Relaxed point defects in AsS2BrZn4 (I-4)

Each is one defect in a periodic cell, named by the atoms that it adds and removes. Nearby atoms may have rearranged, and its site needn't be the most stable one. Unless it was free, the lattice is the bulk crystal's, which may come from another functional.

One Br vacancy (As6Br5S12Zn24, charge +1), relaxed in r2SCAN:
47
Lattice="2.809 -8.4269 -5.5607 2.809 8.4269 -5.5607 8.4269 -2.809 5.5607" pbc="T T T"
S 5.615 -2.802 -8.345
S 5.612 2.805 -8.337
Zn 6.885 -1.546 -6.856
Zn 4.355 -4.07 -6.828
Zn 4.399 1.545 -6.809
S 5.598 -5.611 -5.553
As 8.404 -2.846 -5.593
As 14.031 -2.802 -5.565
S 5.631 -0.027 -5.563
S 11.225 0.006 -5.559
As 2.828 2.776 -5.548
As 8.395 2.838 -5.534
Zn 7.334 1.06 -4.453
Zn 3.905 4.554 -4.49
Zn 4.041 -6.856 -4.304
Zn 7.179 -4.405 -4.306
Zn 12.773 -4.334 -4.283
Zn 4.072 -1.271 -4.306
Zn 9.699 -1.296 -4.33
Br 5.622 -8.416 -2.797
S 8.424 -5.622 -2.764
Br 5.621 -2.813 -2.788
Br 11.225 -2.8 -2.775
S 2.798 -0.018 -2.795
S 8.461 -0.046 -2.776
Br 11.216 2.81 -2.792
Zn 9.698 -9.926 -1.265
Zn 4.028 -4.365 -1.26
Zn 1.521 -1.257 -1.281
Zn 7.173 -1.293 -1.27
Zn 9.703 1.244 -1.265
Zn 7.164 -6.858 -1.229
Zn 9.659 -4.367 -1.228
Zn 3.855 1.098 -1.089
Zn 7.374 4.521 -1.105
As 11.234 -5.624 -0.003
S 2.81 -2.779 -0.014
S 8.421 -2.806 0.01
As 5.644 0.034 -0.039
S 8.454 2.805 -0.002
Zn 9.984 -7.191 1.24
Zn 4.38 -1.53 1.231
Zn 6.856 1.606 1.243
Zn 6.88 -4.046 1.266
Zn 9.955 -1.557 1.267
S 5.642 -2.769 2.771
Br 8.426 0.029 2.752

One Br vacancy (As6Br5S12Zn24, charge -1), relaxed in r2SCAN:
47
Lattice="2.809 -8.4269 -5.5607 2.809 8.4269 -5.5607 8.4269 -2.809 5.5607" pbc="T T T"
S 5.651 -2.835 -8.34
Br 8.406 0.001 -8.346
Zn 4.451 -4.127 -6.76
Zn 6.86 -1.533 -6.793
Zn 4.443 1.517 -6.816
S 5.748 -5.692 -5.688
As 8.399 -2.848 -5.551
S 5.635 0 -5.537
S 11.193 0.006 -5.525
As 8.214 2.722 -5.343
Zn 4.137 -6.811 -4.439
Zn 4.036 -1.25 -4.392
Zn 3.994 4.409 -4.407
Zn 7.119 -4.427 -4.316
Zn 12.81 -4.364 -4.289
Zn 9.566 -1.187 -4.311
Zn 6.605 1.602 -3.766
S 2.859 -5.65 -2.809
Br 5.612 -2.862 -2.767
Br 11.207 -2.832 -2.798
S 2.911 -0.003 -2.796
S 8.36 0.022 -2.758
S 8.329 -5.679 -2.718
Zn 4.821 1.39 -2.009
Zn 9.67 -9.924 -1.258
Zn 9.654 -4.437 -1.263
Zn 1.625 -1.176 -1.273
Zn 9.658 1.212 -1.268
Zn 4.077 -4.389 -1.235
Zn 7.293 4.449 -1.151
Zn 7.021 -6.855 -1.104
Zn 7.248 -1.244 -1.147
As 5.573 0.04 -0.088
As 11.242 -5.684 -0.034
S 8.442 -2.877 0.028
S 2.793 -2.8 -0.009
As 11.248 -0.05 -0.035
S 8.436 2.796 0.032
Zn 6.794 -4.072 1.208
Zn 4.354 -1.516 1.202
Zn 6.8 1.548 1.249
Zn 9.983 -7.206 1.267
Zn 10.043 -1.64 1.25
Br 8.436 -0.017 2.738
Br 8.428 -5.617 2.776
S 5.609 -2.764 2.775
As 8.417 -2.798 5.538

One S vacancy (As6Br6S11Zn24, charge +2), relaxed in r2SCAN:
47
Lattice="2.809 -8.4269 -5.5607 2.809 8.4269 -5.5607 8.4269 -2.809 5.5607" pbc="T T T"
S 5.621 -2.878 -8.424
Zn 4.007 1.897 -7.282
Zn 7.245 -1.91 -7.232
Zn 4.436 -4.117 -6.84
S 5.639 -5.62 -5.561
As 13.993 -2.789 -5.564
As 8.433 -2.786 -5.477
As 2.844 2.704 -5.477
Zn 4.045 -6.852 -4.387
Zn 9.682 -1.13 -4.364
Zn 4.109 4.342 -4.381
Zn 7.163 -4.398 -4.311
Zn 12.797 -4.374 -4.337
Zn 3.729 -1.62 -3.922
Zn 7.529 1.628 -3.87
S 2.831 -5.532 -2.888
Br 5.586 -8.415 -2.817
S 8.424 -5.604 -2.773
Br 5.611 -2.803 -2.756
Br 11.209 -2.779 -2.844
S 8.409 5.585 -2.768
S 2.783 0.001 -2.703
S 8.504 -0.016 -2.688
Br 5.629 2.816 -2.729
Zn 9.671 -9.973 -1.304
Zn 7.193 -6.879 -1.267
Zn 9.628 -4.319 -1.257
Zn 3.967 -4.36 -1.219
Zn 1.486 -1.257 -1.214
Zn 7.184 -1.236 -1.187
Zn 4.067 1.22 -1.185
Zn 7.216 4.385 -1.164
Zn 9.739 1.247 -1.128
As 11.288 -5.572 -0.151
As 5.593 -5.618 -0.078
S 8.438 -8.404 -0.05
S 2.796 -2.784 0
S 8.404 -2.826 0.016
As 5.629 -0.004 0.045
S 8.438 2.793 0.033
Zn 9.991 -7.105 1.11
Zn 6.833 -4.061 1.238
Zn 9.941 -1.651 1.277
Zn 4.39 -1.588 1.252
Zn 6.874 1.567 1.279
Br 8.428 -5.632 2.753
Br 8.458 0.005 2.763

One S vacancy (As6Br6S11Zn24, charge -2), relaxed in r2SCAN:
47
Lattice="2.809 -8.4269 -5.5607 2.809 8.4269 -5.5607 8.4269 -2.809 5.5607" pbc="T T T"
S 5.582 -2.793 -8.326
Zn 4.883 2.307 -7.023
Zn 4.352 -4.021 -6.768
Zn 6.846 -1.495 -6.804
As 8.373 -2.823 -5.567
S 11.238 -0.036 -5.58
S 5.623 0.088 -5.617
As 2.84 8.363 -5.571
S 5.545 -5.64 -5.549
S 5.63 5.667 -5.454
Zn 3.549 -6.555 -4.351
Zn 4.112 -1.189 -4.4
Zn 7.229 1.19 -4.354
Zn 3.967 4.418 -4.361
Zn 7.109 -4.393 -4.317
Zn 12.732 -4.342 -4.293
Zn 9.701 -1.294 -4.324
Br 5.581 -8.371 -2.772
S 8.413 -5.642 -2.788
Br 5.597 -2.836 -2.784
Br 11.201 -2.836 -2.799
S 2.827 -0.004 -2.792
S 8.441 -0.046 -2.766
Br 5.606 2.816 -2.795
S 8.429 5.6 -2.782
Zn 1.583 -1.32 -1.273
Zn 7.133 -1.309 -1.29
Zn 7.124 4.364 -1.276
Zn 9.649 -10.054 -1.202
Zn 7.181 -6.93 -1.248
Zn 9.675 -4.401 -1.248
Zn 4.006 1.26 -1.213
Zn 9.658 1.253 -1.223
Zn 3.847 -4.643 -1.011
As 11.291 -0.028 -0.114
S 8.433 -2.807 -0.005
As 5.61 -0.007 -0.011
S 8.39 2.821 -0.016
As 5.729 -5.622 0.076
As 11.189 -5.64 0.085
Zn 10.054 -1.571 1.171
Zn 6.865 1.556 1.244
Zn 10.372 -7.61 1.283
Zn 6.965 -4.082 1.327
Zn 4.345 -1.51 1.309
Br 8.426 0.008 2.738
Br 8.515 -5.685 2.799

One S vacancy (As6Br6S11Zn24, charge -1, atomic moments summing to 0.6 μB), relaxed in r2SCAN:
47
Lattice="2.809 -8.4269 -5.5607 2.809 8.4269 -5.5607 8.4269 -2.809 5.5607" pbc="T T T"
As 5.621 0 -11.083
S 5.593 -2.799 -8.332
Zn 4.887 2.189 -7.111
Zn 4.366 -4.044 -6.789
Zn 6.847 -1.502 -6.802
S 5.601 0.109 -5.662
As 2.931 2.791 -5.728
As 8.376 -2.826 -5.558
S 5.535 -5.633 -5.495
As 2.787 -2.881 -5.459
S 11.251 -0.025 -5.521
As 8.475 2.791 -5.517
S 5.603 5.662 -5.516
Zn 4.103 -1.193 -4.404
Zn 3.641 -6.566 -4.258
Zn 7.126 -4.385 -4.28
Zn 12.723 -4.347 -4.288
Zn 9.696 -1.309 -4.3
Zn 7.192 1.18 -4.344
Zn 3.983 4.408 -4.348
Br 5.585 -8.389 -2.78
S 8.419 -5.664 -2.77
Br 11.192 -2.868 -2.765
Br 5.575 -2.832 -2.767
S 2.831 0.012 -2.806
S 8.432 -0.038 -2.774
Br 5.59 2.808 -2.79
S 8.412 5.601 -2.776
Zn 7.143 -1.294 -1.275
Zn 1.567 -1.233 -1.261
Zn 9.693 1.26 -1.264
Zn 7.124 4.346 -1.262
Zn 9.632 -10.034 -1.208
Zn 7.179 -6.935 -1.234
Zn 9.662 -4.45 -1.207
Zn 3.994 1.259 -1.198
Zn 3.877 -4.548 -1.087
S 8.438 -2.815 -0.011
As 5.607 -0.004 -0.007
S 8.414 2.801 -0.024
Zn 10.099 -1.581 1.117
Zn 6.878 1.551 1.244
Zn 6.916 -4.056 1.286
Zn 4.345 -1.528 1.284
Zn 10.302 -7.566 1.352
Br 8.473 -0.012 2.714
Br 8.491 -5.615 2.783

One As vacancy (As5Br6S12Zn24, charge +3), relaxed in r2SCAN:
47
Lattice="2.809 -8.4269 -5.5607 2.809 8.4269 -5.5607 8.4269 -2.809 5.5607" pbc="T T T"
S 5.648 -2.802 -8.326
S 5.597 2.803 -8.314
Zn 6.821 -1.507 -6.751
Zn 4.413 -4.036 -6.732
Zn 4.392 1.538 -6.743
S 5.668 -5.618 -5.576
As 2.826 -2.769 -5.564
As 8.419 -2.781 -5.593
S 5.624 0.028 -5.514
S 11.25 0.017 -5.528
As 8.421 2.795 -5.516
S 5.582 5.58 -5.509
Zn 7.207 -4.313 -4.291
Zn 4.076 -1.207 -4.311
Zn 9.624 -1.218 -4.339
Zn 7.165 1.251 -4.255
Zn 4.021 4.294 -4.278
Zn 12.32 -4.782 -3.875
Zn 4.548 -6.456 -3.84
Br 11.314 -2.791 -2.857
Br 5.579 -8.432 -2.833
S 8.436 -5.625 -2.795
Br 5.58 -2.814 -2.785
S 2.782 0.034 -2.769
S 8.445 0.001 -2.782
Br 5.594 2.814 -2.767
S 8.437 5.573 -2.794
Zn 9.273 -9.523 -1.71
Zn 1.954 -1.726 -1.693
Zn 9.661 -4.386 -1.261
Zn 7.205 -1.277 -1.303
Zn 7.12 4.364 -1.276
Zn 7.219 -6.796 -1.2
Zn 4.075 -4.375 -1.201
Zn 4.097 1.216 -1.241
Zn 9.667 1.202 -1.242
S 8.434 -2.826 -0.055
S 8.399 2.796 -0.053
As 5.644 -0.052 -0.026
As 11.215 -0.029 0
Zn 10.067 -7.193 1.198
Zn 6.903 -4.025 1.18
Zn 4.392 -1.608 1.181
Zn 9.954 -1.613 1.179
Zn 6.803 1.569 1.198
Br 8.435 -5.566 2.811
Br 8.433 -0.055 2.831

One As vacancy (As5Br6S12Zn24, charge -3), relaxed in r2SCAN:
47
Lattice="2.809 -8.4269 -5.5607 2.809 8.4269 -5.5607 8.4269 -2.809 5.5607" pbc="T T T"
S 5.599 -2.602 -8.446
Zn 4.439 -3.914 -6.927
Zn 6.901 -1.547 -6.851
Zn 4.386 1.592 -6.847
Zn 12.611 -1.864 -5.976
S 5.648 -5.499 -5.68
As 8.461 -2.812 -5.572
As 2.82 2.818 -5.555
S 5.597 -0.005 -5.547
S 11.175 0.047 -5.463
S 5.741 5.522 -5.45
Zn 3.712 -7.054 -5.204
Zn 7.21 -4.412 -4.368
Zn 3.947 -1.178 -4.307
Zn 9.668 -1.247 -4.26
Zn 7.154 1.248 -4.31
Zn 4.002 4.475 -4.316
S 2.868 -5.735 -2.853
S 8.433 -5.646 -2.783
Br 5.607 -2.809 -2.806
S 8.361 -0.036 -2.758
Br 5.615 2.783 -2.788
Br 11.21 2.76 -2.813
Br 5.699 -8.468 -2.748
Br 11.15 -2.749 -2.724
S 2.704 -0.048 -2.714
Zn 7.16 -6.929 -1.265
Zn 3.984 -4.47 -1.274
Zn 9.667 -4.343 -1.253
Zn 9.663 1.232 -1.279
Zn 7.106 -1.266 -1.212
Zn 3.957 1.22 -1.236
Zn 7.3 4.394 -1.228
Zn 1.48 -0.962 -0.423
As 5.619 -5.634 -0.016
As 11.226 -5.631 -0.013
S 8.408 -2.802 0.017
As 5.535 -0.026 0.039
S 8.398 2.736 -0.043
Zn 10.375 4.273 0.349
Zn 6.89 1.515 1.225
Zn 10.012 -7.223 1.284
Zn 6.861 -4.096 1.296
Zn 10 -1.542 1.299
Zn 4.467 -1.677 1.376
Br 8.487 0.077 2.735
S 5.813 -2.795 2.894

One As vacancy (As5Br6S12Zn24, charge +1), loosely relaxed in r2SCAN:
47
Lattice="2.809 -8.4269 -5.5607 2.809 8.4269 -5.5607 8.4269 -2.809 5.5607" pbc="T T T"
S 5.527 -2.571 -8.535
S 5.596 2.789 -8.318
Zn 4.287 -3.936 -7.027
Zn 6.766 -1.581 -6.839
Zn 4.294 1.496 -6.802
Zn 12.454 -2.141 -6.213
S 5.608 -5.537 -5.679
As 8.406 -2.783 -5.64
S 11.292 -0.115 -5.552
S 5.591 0.007 -5.56
As 8.486 2.746 -5.533
S 5.655 5.583 -5.486
Zn 12.803 -4.006 -4.664
Zn 7.211 -4.344 -4.35
Zn 4.033 -1.216 -4.338
Zn 9.63 -1.234 -4.315
Zn 7.152 1.231 -4.307
Zn 3.93 4.425 -4.322
Zn 4.479 -6.456 -3.98
Br 5.56 -8.378 -2.872
S 8.423 -5.616 -2.787
Br 5.575 -2.811 -2.785
Br 11.152 -2.772 -2.769
S 2.782 0.041 -2.758
S 8.388 -0.016 -2.777
Br 5.549 2.82 -2.826
S 8.495 5.589 -2.69
Zn 1.937 -1.669 -1.595
Zn 7.128 4.294 -1.302
Zn 7.289 -6.908 -1.211
Zn 4.108 -4.418 -1.201
Zn 9.638 -4.346 -1.235
Zn 7.162 -1.274 -1.246
Zn 4.088 1.246 -1.22
Zn 9.56 1.198 -1.18
As 11.225 -5.608 -0.017
S 8.395 -2.808 0.021
As 5.636 0.001 0.031
As 11.205 -0.004 -0.007
S 8.403 2.819 -0.002
Zn 10.012 -7.244 1.163
Zn 6.843 -4.034 1.266
Zn 4.489 -1.595 1.311
Zn 9.891 -1.504 1.257
Zn 6.921 1.549 1.296
Br 8.481 -5.582 2.836
Br 8.44 -0.036 2.842

One As vacancy (As5Br6S12Zn24, charge -1), relaxed in r2SCAN:
47
Lattice="2.809 -8.4269 -5.5607 2.809 8.4269 -5.5607 8.4269 -2.809 5.5607" pbc="T T T"
S 5.563 -2.54 -8.557
Br 8.527 -0.048 -8.242
Zn 4.362 -3.887 -6.979
Zn 4.41 1.547 -6.885
Zn 6.855 -1.561 -6.841
Zn 12.283 -2.186 -6.117
S 5.621 -5.45 -5.691
As 8.431 -2.835 -5.595
S 5.594 -0.015 -5.561
As 2.842 2.8 -5.616
S 11.289 -0.076 -5.516
Zn 4.203 -7.182 -4.705
Zn 12.711 -4.039 -4.638
Zn 3.981 4.505 -4.432
Zn 7.176 -4.379 -4.322
Zn 3.985 -1.197 -4.279
Zn 9.646 -1.247 -4.304
Zn 7.166 1.23 -4.337
S 2.937 -5.86 -2.963
Br 5.599 2.841 -2.85
S 8.421 -5.64 -2.772
Br 5.584 -2.813 -2.793
S 8.373 -0.03 -2.782
Br 11.253 2.786 -2.774
Br 11.103 -2.784 -2.698
S 2.769 0.045 -2.729
S 8.517 5.573 -2.705
Zn 4.047 -4.47 -1.364
Zn 9.702 1.243 -1.33
Zn 4.061 1.367 -1.287
Zn 7.18 4.279 -1.279
Zn 7.225 -6.936 -1.214
Zn 9.598 -4.36 -1.195
Zn 7.125 -1.244 -1.213
Zn 1.856 -0.657 -0.569
As 5.627 -5.635 -0.014
As 11.219 -5.602 0.004
S 2.834 -2.792 -0.049
S 8.387 -2.783 0.047
As 5.539 0.011 0.022
S 8.402 2.714 -0.034
Zn 10.062 -7.266 1.24
Zn 6.9 -4.125 1.317
Zn 4.421 -1.646 1.316
Zn 9.978 -1.508 1.275
Zn 6.899 1.497 1.286
Br 8.481 0.027 2.809

One As vacancy (As5Br6S12Zn24, charge +2, atomic moments summing to 0.5 μB), loosely relaxed in r2SCAN:
47
Lattice="2.809 -8.4269 -5.5607 2.809 8.4269 -5.5607 8.4269 -2.809 5.5607" pbc="T T T"
S 5.668 -2.81 -8.318
S 5.589 2.803 -8.321
Zn 6.839 -1.507 -6.762
Zn 4.411 -4.039 -6.739
Zn 4.382 1.544 -6.749
S 5.678 -5.616 -5.588
As 2.826 -2.761 -5.568
As 8.43 -2.772 -5.583
As 8.41 2.808 -5.553
S 5.632 0.031 -5.527
S 5.588 5.588 -5.489
Zn 7.213 -4.312 -4.291
Zn 4.077 -1.189 -4.315
Zn 9.644 -1.21 -4.323
Zn 7.172 1.27 -4.266
Zn 4.046 4.303 -4.272
Zn 4.561 -6.444 -3.834
Zn 12.252 -4.852 -3.783
Br 11.292 -2.763 -2.853
Br 5.587 -8.445 -2.834
S 8.433 -5.634 -2.797
Br 5.599 -2.81 -2.804
S 8.424 0.003 -2.783
S 2.784 0.055 -2.785
Br 5.609 2.794 -2.768
S 8.456 5.541 -2.774
Br 11.173 2.879 -2.743
Zn 9.183 -9.44 -1.773
Zn 2.087 -1.864 -1.843
Zn 9.664 -4.38 -1.276
Zn 7.198 -1.279 -1.292
Zn 9.67 1.209 -1.257
Zn 7.127 4.358 -1.259
Zn 7.213 -6.814 -1.204
Zn 4.047 -4.356 -1.216
Zn 4.097 1.201 -1.243
S 8.433 -2.832 -0.055
As 5.631 -0.069 -0.003
As 11.219 -0.013 0.003
S 8.397 2.785 -0.043
S 8.448 -8.382 0.067
Zn 6.904 -4.046 1.185
Zn 4.382 -1.619 1.241
Zn 9.95 -1.599 1.179
Zn 6.822 1.546 1.213
Zn 10.039 -7.125 1.261
Br 8.455 -0.066 2.822

One As vacancy (As5Br6S12Zn24, charge -2, atomic moments summing to 0.5 μB), relaxed in r2SCAN:
47
Lattice="2.809 -8.4269 -5.5607 2.809 8.4269 -5.5607 8.4269 -2.809 5.5607" pbc="T T T"
S 5.591 -2.574 -8.53
Br 8.522 -0.071 -8.279
Zn 4.382 -3.89 -6.986
Zn 6.884 -1.54 -6.862
Zn 4.403 1.59 -6.865
Zn 12.643 -1.992 -6
S 5.6 -5.478 -5.726
As 8.412 -2.837 -5.577
S 5.605 -0.004 -5.569
As 2.821 2.802 -5.585
S 11.24 -0.04 -5.472
S 5.704 5.56 -5.506
Zn 3.802 -7.077 -5.156
Zn 12.807 -4.071 -4.735
Zn 7.163 -4.428 -4.35
Zn 4.017 4.438 -4.358
Zn 9.645 -1.26 -4.293
Zn 3.974 -1.194 -4.335
Zn 7.164 1.239 -4.326
S 2.895 -5.789 -2.909
S 8.409 -5.656 -2.777
Br 5.589 -2.825 -2.812
S 2.763 -0.004 -2.765
S 8.363 -0.041 -2.77
Br 5.606 2.817 -2.809
Br 11.113 -2.765 -2.694
Br 11.241 2.797 -2.736
Zn 4.03 -4.477 -1.337
Zn 9.678 1.229 -1.304
Zn 4.001 1.283 -1.265
Zn 7.184 -6.974 -1.239
Zn 9.612 -4.352 -1.228
Zn 7.103 -1.255 -1.214
Zn 7.251 4.386 -1.235
Zn 1.849 -0.762 -0.481
As 5.635 -5.636 -0.008
As 11.206 -5.622 -0.023
S 8.381 -2.793 0.029
As 5.529 -0.014 0.032
S 8.389 2.727 -0.05
Zn 6.88 1.512 1.248
Zn 10.02 -7.231 1.284
Zn 6.882 -4.113 1.333
Zn 9.976 -1.533 1.273
Zn 4.477 -1.672 1.389
Br 8.482 0.07 2.737
S 5.816 -2.808 2.925

One Zn vacancy (As6Br6S12Zn23, charge -2), loosely relaxed in r2SCAN:
47
Lattice="2.809 -8.4269 -5.5607 2.809 8.4269 -5.5607 8.4269 -2.809 5.5607" pbc="T T T"
S 5.614 -2.778 -8.361
Br 8.471 -0.045 -8.33
S 5.65 2.756 -8.338
Zn 6.897 -1.526 -6.85
Zn 4.446 -4.063 -6.785
Zn 4.386 1.629 -6.836
S 5.606 -5.627 -5.603
As 8.42 -2.807 -5.553
S 5.604 0.008 -5.563
S 5.615 5.633 -5.544
As 2.961 -8.196 -5.307
Zn 12.897 -4.335 -4.497
Zn 7.166 -4.468 -4.432
Zn 4.036 -1.245 -4.325
Zn 9.7 -1.24 -4.324
Zn 7.181 1.243 -4.337
Zn 4.039 4.406 -4.326
S 8.422 -5.641 -2.798
Br 5.626 -2.793 -2.809
Br 11.177 -2.793 -2.768
S 2.79 -0.029 -2.767
S 8.423 -0.01 -2.782
Br 5.642 2.823 -2.817
Br 11.213 2.815 -2.786
Zn 7.146 -6.938 -1.293
Zn 3.96 -4.404 -1.267
Zn 9.667 -4.386 -1.262
Zn 7.163 -1.274 -1.254
Zn 9.677 1.25 -1.259
Zn 7.182 4.385 -1.258
Zn 3.996 1.279 -1.224
Zn 9.739 -10.122 -1.143
Zn 1.456 -1.154 -1.118
S 8.438 -8.434 -0.007
As 5.611 -5.616 -0.04
As 11.23 -5.641 -0.014
S 8.424 -2.82 0.003
As 5.599 -0.007 -0.019
As 11.213 -0.011 0.024
S 8.421 2.808 -0.023
Zn 6.865 -4.085 1.247
Zn 6.875 1.544 1.237
Zn 10.081 -7.285 1.264
Zn 9.967 -1.569 1.285
Zn 4.341 -1.539 1.302
Br 8.418 0.02 2.747
S 5.654 -2.821 2.784

One Zn vacancy (As6Br6S12Zn23, charge -1, atomic moments summing to 0.5 μB), relaxed in r2SCAN:
47
Lattice="2.809 -8.4269 -5.5607 2.809 8.4269 -5.5607 8.4269 -2.809 5.5607" pbc="T T T"
Br 8.436 -0.04 -8.369
S 5.655 2.693 -8.373
S 5.637 -2.779 -8.327
Zn 4.459 -4.068 -6.752
Zn 6.917 -1.499 -6.827
Zn 4.392 1.648 -6.809
S 5.564 -5.672 -5.58
As 2.811 -2.828 -5.565
S 5.612 0.022 -5.561
As 8.406 -2.819 -5.535
Zn 7.124 -4.473 -4.418
Zn 12.767 -4.373 -4.265
Zn 4.073 -1.253 -4.324
Zn 9.682 -1.244 -4.316
Zn 7.181 1.244 -4.321
Zn 4.057 4.404 -4.305
S 8.408 -5.634 -2.796
Br 5.615 -2.805 -2.795
Br 11.216 -2.804 -2.775
S 2.832 0.004 -2.785
S 8.44 0.001 -2.773
Br 5.649 2.843 -2.799
Zn 9.666 -9.891 -1.252
Zn 7.127 -6.924 -1.309
Zn 3.985 -4.457 -1.304
Zn 9.663 -4.407 -1.258
Zn 7.173 -1.272 -1.262
Zn 1.668 -1.239 -1.204
Zn 4.029 1.312 -1.222
Zn 9.675 1.264 -1.241
Zn 7.179 4.4 -1.245
As 11.183 5.574 -0.057
S 8.428 -8.395 0.024
As 5.617 -5.617 -0.018
S 2.844 -2.823 0.021
S 8.433 -2.822 -0.011
As 5.608 -0.006 -0.031
As 11.216 0.009 0.035
S 8.422 2.825 0.005
Zn 6.871 -4.06 1.247
Zn 6.844 1.566 1.227
Zn 10.105 -7.269 1.289
Zn 9.974 -1.578 1.253
Zn 4.355 -1.519 1.3
Br 8.425 -5.557 2.819
S 5.658 -2.797 2.798
Br 8.405 0.014 2.76

One interstitial Br atom (As6Br7S12Zn24, charge +1), loosely relaxed in r2SCAN:
49
Lattice="2.809 -8.4269 -5.5607 2.809 8.4269 -5.5607 8.4269 -2.809 5.5607" pbc="T T T"
S 5.623 -2.721 -8.383
Zn 4.395 -3.916 -6.825
Zn 6.86 -1.486 -6.845
Zn 4.339 1.619 -6.819
As 8.473 -2.74 -5.663
S 5.641 0.093 -5.604
As 2.844 -2.742 -5.545
S 5.508 -5.467 -5.417
Zn 7.33 -4.34 -4.392
Zn 12.773 -4.323 -4.36
Zn 4.155 -1.18 -4.36
Zn 9.708 -1.188 -4.376
Zn 7.262 1.312 -4.441
Zn 3.995 4.537 -4.448
Zn 3.959 -6.825 -4.25
Br 5.932 3.412 -3.335
Br 5.644 -8.368 -2.866
S 8.552 -5.611 -2.887
S 2.639 -0.06 -2.926
S 8.431 0.026 -2.854
S 2.763 -5.551 -2.772
Br 5.67 -2.701 -2.823
Br 11.25 -2.746 -2.836
Zn 7.293 -6.802 -1.352
Zn 9.791 -4.376 -1.352
Zn 7.378 -1.411 -1.354
Zn 1.391 -1.265 -1.384
Br 5.539 1.259 -1.361
Zn 3.139 1.444 -1.391
Zn 7.235 4.468 -1.381
Zn 4.065 -4.293 -1.302
Zn 9.643 1.288 -1.327
Zn 9.671 -9.906 -1.249
As 5.69 -5.576 -0.168
S 2.767 -2.68 -0.185
S 8.523 -2.913 -0.08
S 8.444 2.875 -0.086
As 11.222 -11.183 -0.03
S 8.445 -8.347 -0.04
As 11.199 0.081 -0.048
As 6.04 -0.329 0.338
Zn 9.945 -1.528 1.092
Zn 10 -7.131 1.209
Zn 6.861 -4.024 1.157
Zn 4.2 -1.576 1.229
Zn 7.146 1.574 1.346
Br 8.355 -5.593 2.693
S 5.723 -2.672 2.684
Br 8.587 0.038 2.86

One interstitial Br atom (As6Br7S12Zn24, charge -1), loosely relaxed in r2SCAN:
49
Lattice="2.809 -8.4269 -5.5607 2.809 8.4269 -5.5607 8.4269 -2.809 5.5607" pbc="T T T"
S 5.623 2.799 -8.334
S 6.105 -2.673 -8.135
Zn 4.653 -3.808 -6.674
Zn 4.335 1.659 -6.741
Zn 7.074 -1.323 -6.596
S 5.586 -5.631 -5.545
As 2.876 -2.752 -5.484
S 5.61 0.105 -5.491
As 13.938 -2.99 -5.429
As 8.483 -2.786 -5.431
Zn 3.967 -6.901 -4.368
Zn 7.114 -4.347 -4.286
Zn 7.217 1.286 -4.275
Zn 4.07 4.459 -4.32
Zn 9.807 -1.251 -4.238
Zn 4.091 -1.186 -4.231
Zn 12.832 -4.579 -4.113
Br 11.701 -6.539 -3.236
Br 5.498 2.761 -2.888
S 8.245 5.601 -2.887
Br 5.673 -8.328 -2.799
S 8.393 -5.594 -2.815
Br 5.617 -2.783 -2.766
S 8.458 -0.016 -2.807
Br 11.297 -2.746 -2.692
S 2.812 -0.003 -2.748
Zn 6.88 4.43 -1.501
Zn 7.214 -6.87 -1.259
Zn 4.063 -4.371 -1.255
Zn 9.725 -4.423 -1.298
Zn 1.49 -1.244 -1.268
Zn 9.608 1.34 -1.299
Zn 7.238 -1.239 -1.244
Zn 4.034 1.255 -1.248
Zn 9.467 -10.28 -1.131
S 8.277 3 -0.468
S 8.453 -2.865 -0.101
S 2.817 -2.782 -0.068
S 8.468 -8.437 -0.005
As 5.641 -5.61 -0.01
As 5.657 0.046 -0.041
As 11.152 0.101 0.031
Zn 6.824 1.826 0.97
Zn 10.04 -7.182 1.226
Zn 6.851 -3.983 1.21
Zn 9.979 -1.606 1.221
Zn 4.345 -1.486 1.166
Br 8.442 -5.579 2.698
Br 8.237 -0.967 2.81

One interstitial S atom (As6Br6S13Zn24, charge -2), loosely relaxed in r2SCAN:
49
Lattice="2.809 -8.4269 -5.5607 2.809 8.4269 -5.5607 8.4269 -2.809 5.5607" pbc="T T T"
S 6.214 -2.724 -8.108
Zn 4.473 -3.904 -6.963
Zn 4.352 1.634 -6.785
Zn 7.105 -1.352 -6.575
S 5.545 -5.612 -5.6
As 2.88 -2.788 -5.552
S 5.617 0.074 -5.516
As 13.932 -3.058 -5.399
As 8.519 -2.822 -5.431
Zn 3.987 -6.934 -4.412
Zn 4.083 4.471 -4.352
Zn 7.12 -4.399 -4.343
Zn 4.057 -1.215 -4.278
Zn 7.226 1.253 -4.29
Zn 9.819 -1.291 -4.223
Zn 12.901 -4.716 -4.09
S 11.885 -6.557 -3.429
Br 5.504 2.721 -2.941
S 8.267 5.603 -2.918
Br 5.698 -8.331 -2.811
S 2.848 -5.644 -2.805
S 8.401 -5.599 -2.813
Br 5.631 -2.774 -2.786
S 8.457 -0.05 -2.816
S 2.826 -0.003 -2.753
Br 11.293 -2.748 -2.684
Zn 6.873 4.413 -1.55
Zn 7.254 -6.897 -1.27
Zn 4.105 -4.381 -1.293
Zn 9.708 -4.423 -1.293
Zn 1.502 -1.25 -1.273
Zn 9.587 1.316 -1.278
Zn 7.216 -1.214 -1.218
Zn 4.041 1.263 -1.221
Zn 9.487 -10.346 -1.13
S 8.241 2.971 -0.563
S 2.866 -2.787 -0.098
S 8.46 -2.836 -0.071
S 8.478 -8.479 -0.005
As 5.662 -5.641 -0.025
As 5.71 0.137 0.008
As 11.193 0.089 -0.007
Zn 4.407 -1.463 1.12
Zn 7.06 1.781 1.145
Zn 10.061 -7.2 1.189
Zn 6.865 -4.006 1.199
Zn 9.963 -1.527 1.269
Br 8.465 -5.601 2.679
Br 8.264 -0.873 2.928
